Relaxed structures: P63mc KSnAs(10-10) on Pm-3m BaZrO3(100)

1 cell of KSnAs(10-10) on 3 of BaZrO3(100), with [1-210] along [010]; the film is strained by +1.8% and −0.8% in the plane and +0.1% along its normal. The learned potential PET-MAD placed the film on the substrate, for up to three pairs of terminations. DFT then relaxed up to 6 Å on each side of the interface, with the rest of the substrate held and the rest of the film rigid, and the same atoms of each slab alone.

The interface (14 As, 15 Ba, 14 K, 45 O, 14 Sn and 15 Zr atoms), relaxed in r2SCAN+rVV10:
117
Lattice="4.1947 0 0 0 12.5841 0 0 0 57.6" pbc="T T F"
O 2.089 2.092 6.741
O 2.089 6.287 6.741
O 2.089 10.481 6.741
Ba 0.007 0.002 6.891
Ba 0.007 4.197 6.891
Ba 0.007 8.392 6.891
Zr 2.098 2.097 8.782
O 4.193 2.091 8.808
O 2.095 4.192 8.808
Zr 2.098 6.291 8.782
O 4.193 6.285 8.808
O 2.095 8.387 8.808
Zr 2.098 10.486 8.782
O 4.193 10.48 8.808
O 2.095 12.582 8.808
O 2.097 2.096 10.933
O 2.097 6.29 10.933
O 2.097 10.485 10.933
Ba 0 -0.001 10.956
Ba 0 4.194 10.956
Ba 0 8.389 10.956
O 2.097 0 13.022
O 0 2.097 13.022
Zr 2.097 2.097 13.022
O 2.097 4.195 13.022
O 0 6.292 13.022
Zr 2.097 6.292 13.022
O 2.097 8.389 13.022
O 0 10.487 13.022
Zr 2.097 10.487 13.022
Ba 0 0 15.12
O 2.097 2.097 15.12
Ba 0 4.195 15.12
O 2.097 6.292 15.12
Ba 0 8.389 15.12
O 2.097 10.487 15.12
O 2.097 0 17.217
O 0 2.097 17.217
Zr 2.097 2.097 17.217
O 2.097 4.195 17.217
O 0 6.292 17.217
Zr 2.097 6.292 17.217
O 2.097 8.389 17.217
O 0 10.487 17.217
Zr 2.097 10.487 17.217
Ba 0 0 19.314
O 2.097 2.097 19.314
Ba 0 4.195 19.314
O 2.097 6.292 19.314
Ba 0 8.389 19.314
O 2.097 10.487 19.314
O 2.098 0.004 21.402
O 0 2.096 21.384
Zr 2.098 2.106 21.389
O 2.098 4.2 21.404
O 0 6.297 21.432
Zr 2.098 6.281 21.44
O 2.098 8.38 21.435
O 0.001 10.48 21.359
Zr 2.098 10.478 21.368
Ba 4.194 0.026 23.514
O 2.097 2.112 23.495
O 2.099 10.543 23.454
Ba 4.194 4.261 23.603
O 2.099 6.263 23.595
Ba 0.001 8.259 23.56
O 0 2.129 25.286
Zr 2.098 10.406 25.404
Zr 2.093 2.146 25.482
O 0.002 10.442 25.452
O 2.102 0.007 25.576
O 0.002 6.351 25.606
O 2.099 8.401 25.578
O 2.099 4.185 25.69
Zr 2.099 6.257 25.765
K 0.006 8.782 27.612
Sn 2.115 12.219 27.77
As 0.017 1.186 28.352
As 2.106 6.838 28.849
K 2.113 3.558 28.989
Sn 0.01 5.898 30.338
Sn 0.016 12.299 30.682
K 2.113 9.318 31.243
As 2.113 1.137 31.625
K 0.014 3.299 32.718
As 0.016 7.336 32.718
Sn 2.112 6.042 33.898
Sn 2.112 12.333 33.926
As 0.014 1.043 35.106
K 0.016 9.591 35.107
K 2.112 3.299 36.288
As 2.113 7.336 36.287
Sn 0.015 6.042 37.468
Sn 0.014 12.333 37.495
As 2.112 1.043 38.676
K 2.113 9.591 38.676
K 0.014 3.299 39.857
As 0.016 7.336 39.857
Sn 2.112 6.042 41.037
Sn 2.112 12.333 41.065
As 0.014 1.043 42.246
K 0.016 9.591 42.246
K 2.112 3.299 43.427
As 2.113 7.336 43.427
Sn 0.015 6.042 44.607
Sn 0.014 12.333 44.635
As 2.112 1.043 45.816
K 2.113 9.591 45.816
As 0.017 7.346 46.987
K 0.017 3.15 47.157
Sn 2.119 5.996 48.139
Sn 2.105 12.305 48.185
As 0.008 0.767 49.489
K 0 9.854 49.728
As 2.091 7.377 50.535
K 2.105 2.744 50.828
Sn 4.184 5.75 50.884

The strained slab of P63mc KSnAs(10-10) alone (14 As, 14 K and 14 Sn atoms), relaxed in r2SCAN+rVV10:
42
Lattice="4.1947 0 0 0 12.5841 0 0 0 38.4" pbc="T T F"
Sn 2.113 11.995 7.535
K 0.017 8.982 7.597
As 0.016 1.052 7.909
K 2.113 3.482 8.777
As 2.115 6.988 8.928
Sn 0.017 5.994 10.263
Sn 0.017 12.264 10.328
K 2.117 9.412 11.262
As 2.116 1.065 11.452
K 0.019 3.292 12.637
As 0.021 7.329 12.636
Sn 2.117 6.035 13.817
Sn 2.117 12.326 13.845
As 0.019 1.036 15.025
K 0.021 9.584 15.026
K 2.117 3.292 16.206
As 2.118 7.329 16.206
Sn 0.02 6.035 17.387
Sn 0.019 12.326 17.414
As 2.117 1.036 18.595
K 2.118 9.584 18.595
K 0.019 3.292 19.776
As 0.021 7.329 19.776
Sn 2.117 6.035 20.956
Sn 2.117 12.326 20.984
As 0.019 1.036 22.165
K 0.021 9.584 22.165
K 2.117 3.292 23.346
As 2.118 7.329 23.346
Sn 0.02 6.035 24.526
Sn 0.019 12.326 24.554
As 2.117 1.036 25.734
K 2.118 9.584 25.735
As 0.022 7.339 26.906
K 0.022 3.143 27.076
Sn 2.124 5.989 28.058
Sn 2.11 12.298 28.105
As 0.013 0.76 29.408
K 0.005 9.847 29.647
As 2.096 7.37 30.454
K 2.11 2.737 30.747
Sn 4.189 5.744 30.803

The interface (14 As, 15 Ba, 14 K, 45 O, 14 Sn and 15 Zr atoms), relaxed in r2SCAN+rVV10:
117
Lattice="4.1947 0 0 0 12.5841 0 0 0 57.6" pbc="T T F"
O 0.002 2.095 6.66
Zr 2.095 2.093 6.688
O 2.101 4.192 6.661
O 0.002 6.289 6.66
Zr 2.095 6.288 6.688
O 2.101 8.387 6.661
O 0.002 10.484 6.66
Zr 2.095 10.483 6.688
O 2.101 12.582 6.661
Ba 4.193 4.192 8.595
Ba 4.193 8.387 8.595
Ba 4.193 12.581 8.595
O 2.1 2.096 8.67
O 2.1 6.29 8.67
O 2.1 10.485 8.67
O 2.1 -0.001 10.782
O 0.001 2.095 10.781
Zr 2.095 2.096 10.79
O 2.1 4.194 10.782
O 0.001 6.289 10.781
Zr 2.095 6.291 10.79
O 2.1 8.388 10.782
O 0.001 10.484 10.781
Zr 2.095 10.486 10.79
Ba 0 0 12.865
O 2.097 2.097 12.865
Ba 0 4.195 12.865
O 2.097 6.292 12.865
Ba 0 8.389 12.865
O 2.097 10.487 12.865
O 2.097 0 14.963
O 0 2.097 14.963
Zr 2.097 2.097 14.963
O 2.097 4.195 14.963
O 0 6.292 14.963
Zr 2.097 6.292 14.963
O 2.097 8.389 14.963
O 0 10.487 14.963
Zr 2.097 10.487 14.963
Ba 0 0 17.06
O 2.097 2.097 17.06
Ba 0 4.195 17.06
O 2.097 6.292 17.06
Ba 0 8.389 17.06
O 2.097 10.487 17.06
O 2.097 0 19.157
O 0 2.097 19.157
Zr 2.097 2.097 19.157
O 2.097 4.195 19.157
O 0 6.292 19.157
Zr 2.097 6.292 19.157
O 2.097 8.389 19.157
O 0 10.487 19.157
Zr 2.097 10.487 19.157
Ba 4.193 4.246 21.232
O 2.108 10.479 21.244
Ba 0.002 12.536 21.217
O 2.081 2.101 21.252
O 2.09 6.301 21.256
Ba 0.009 8.374 21.253
O 2.09 0.011 23.328
Zr 2.083 2.101 23.312
O 2.091 4.184 23.324
O 0.014 10.504 23.323
O 4.175 2.081 23.37
Zr 2.108 6.307 23.427
O 4.189 6.279 23.36
O 2.06 8.379 23.407
Zr 2.122 10.437 23.396
Ba 0 12.501 25.166
Ba 4.178 4.213 25.274
O 2.027 2.157 25.446
O 2.115 10.573 25.416
O 2.034 6.221 25.47
Ba 0.233 8.36 25.624
Sn 1.961 1.633 27.496
As 4.032 3.098 28.37
K 3.727 11.2 28.391
K 1.891 5.61 28.713
As 1.696 8.927 29.013
Sn 3.831 7.837 30.408
Sn 3.947 1.6 30.656
K 1.801 11.265 31.594
As 1.84 2.968 31.679
K 3.905 5.148 32.808
As 3.907 9.184 32.808
Sn 1.808 1.598 34.016
Sn 1.809 7.89 33.988
As 3.905 2.892 35.197
K 3.907 11.439 35.197
K 1.808 5.148 36.378
As 1.809 9.184 36.378
Sn 3.905 1.598 37.586
Sn 3.906 7.89 37.558
As 1.808 2.892 38.767
K 1.81 11.439 38.767
K 3.905 5.148 39.948
As 3.907 9.184 39.948
Sn 1.809 7.89 41.128
Sn 1.808 1.598 41.156
As 3.905 2.892 42.336
K 3.907 11.439 42.337
K 1.808 5.148 43.518
As 1.809 9.184 43.518
Sn 3.905 1.598 44.726
Sn 3.906 7.89 44.698
As 1.808 2.892 45.906
K 1.81 11.439 45.907
As 3.908 9.195 47.078
K 3.908 4.999 47.248
Sn 1.815 7.845 48.23
Sn 1.802 1.569 48.276
As 3.899 2.615 49.58
K 3.891 11.702 49.818
As 1.788 9.225 50.625
K 1.801 4.593 50.919
Sn 3.881 7.599 50.974
